Relaxed structures from a DFT study of a single Co adatom on Co(0001) with a quarter monolayer of N

They can include metastable forms and reference structures, such as a clean host or a free molecule. Learned potentials proposed many of the starting structures, and made any amorphous part.

A clean slab (Co64N4, net moment 110.4 μB), relaxed in r2SCAN+rVV10 with the first 32 atoms held:
68
Lattice="9.8556 0 0 4.9278 8.5352 0 0 0 22.8" pbc="T T F"
Co 0 0 2
Co 2.464 0 2
Co 4.928 0 2
Co 7.392 0 2
Co 1.232 2.134 2
Co 3.696 2.134 2
Co 6.16 2.134 2
Co 8.624 2.134 2
Co 2.464 4.268 2
Co 4.928 4.268 2
Co 7.392 4.268 2
Co 9.856 4.268 2
Co 3.696 6.401 2
Co 6.16 6.401 2
Co 8.624 6.401 2
Co 11.088 6.401 2
Co 2.464 1.423 4.003
Co 4.928 1.423 4.003
Co 7.392 1.423 4.003
Co 9.856 1.423 4.003
Co 3.696 3.556 4.003
Co 6.16 3.556 4.003
Co 8.624 3.556 4.003
Co 11.088 3.556 4.003
Co 4.928 5.69 4.003
Co 7.392 5.69 4.003
Co 9.856 5.69 4.003
Co 12.319 5.69 4.003
Co 6.16 7.824 4.003
Co 8.624 7.824 4.003
Co 11.088 7.824 4.003
Co 13.551 7.824 4.003
Co 0 0 6.051
Co 2.464 0.006 6.053
Co 4.928 0 6.051
Co 7.392 0.006 6.053
Co 1.237 2.131 6.053
Co 3.691 2.131 6.053
Co 6.165 2.131 6.053
Co 8.619 2.131 6.053
Co 2.464 4.268 6.051
Co 4.928 4.273 6.053
Co 7.392 4.268 6.051
Co 9.856 4.273 6.053
Co 3.701 6.399 6.053
Co 6.155 6.399 6.053
Co 8.628 6.399 6.053
Co 11.083 6.399 6.053
Co 2.464 1.423 7.938
Co 7.392 1.423 7.938
Co 4.928 5.69 7.938
Co 9.856 5.69 7.938
Co 4.928 1.457 8.03
Co 9.856 1.457 8.03
Co 3.726 3.539 8.03
Co 6.13 3.539 8.03
Co 8.653 3.539 8.03
Co 11.058 3.539 8.03
Co 7.392 5.724 8.03
Co 12.32 5.724 8.03
Co 6.189 7.807 8.03
Co 8.594 7.807 8.03
Co 11.117 7.807 8.03
Co 13.522 7.807 8.03
N 0 0 9.026
N 4.928 0 9.026
N 2.464 4.268 9.026
N 7.392 4.268 9.026

A clean slab (Co64N4, net moment 103.9 μB), relaxed in RPBE with the first 32 atoms held:
68
Lattice="10.0624 0 0 5.0312 8.7143 0 0 0 23.2783" pbc="T T F"
Co 0 0 2.042
Co 2.516 0 2.042
Co 5.031 0 2.042
Co 7.547 0 2.042
Co 1.258 2.179 2.042
Co 3.773 2.179 2.042
Co 6.289 2.179 2.042
Co 8.805 2.179 2.042
Co 2.516 4.357 2.042
Co 5.031 4.357 2.042
Co 7.547 4.357 2.042
Co 10.062 4.357 2.042
Co 3.773 6.536 2.042
Co 6.289 6.536 2.042
Co 8.805 6.536 2.042
Co 11.32 6.536 2.042
Co 2.516 1.452 4.087
Co 5.031 1.452 4.087
Co 7.547 1.452 4.087
Co 10.062 1.452 4.087
Co 3.773 3.631 4.087
Co 6.289 3.631 4.087
Co 8.805 3.631 4.087
Co 11.32 3.631 4.087
Co 5.031 5.809 4.087
Co 7.547 5.809 4.087
Co 10.062 5.809 4.087
Co 12.578 5.809 4.087
Co 6.289 7.988 4.087
Co 8.805 7.988 4.087
Co 11.32 7.988 4.087
Co 13.836 7.988 4.087
Co 0 0 6.131
Co 5.031 0 6.131
Co 2.516 4.357 6.131
Co 7.547 4.357 6.131
Co 2.516 0.001 6.167
Co 7.547 0.001 6.167
Co 1.259 2.178 6.167
Co 3.772 2.178 6.167
Co 6.29 2.178 6.167
Co 8.803 2.178 6.167
Co 5.031 4.358 6.167
Co 10.062 4.358 6.167
Co 3.775 6.535 6.167
Co 6.288 6.535 6.167
Co 8.806 6.535 6.167
Co 11.319 6.535 6.167
Co 2.516 1.452 8.091
Co 7.547 1.452 8.091
Co 5.031 5.809 8.091
Co 10.062 5.809 8.091
Co 5.031 1.488 8.181
Co 10.062 1.488 8.181
Co 3.804 3.613 8.181
Co 6.259 3.613 8.181
Co 8.835 3.613 8.181
Co 11.29 3.613 8.181
Co 7.547 5.845 8.181
Co 12.578 5.845 8.181
Co 6.319 7.971 8.181
Co 8.774 7.971 8.181
Co 11.351 7.971 8.181
Co 13.805 7.971 8.181
N 0 0 9.152
N 5.031 0 9.152
N 2.516 4.357 9.152
N 7.547 4.357 9.152
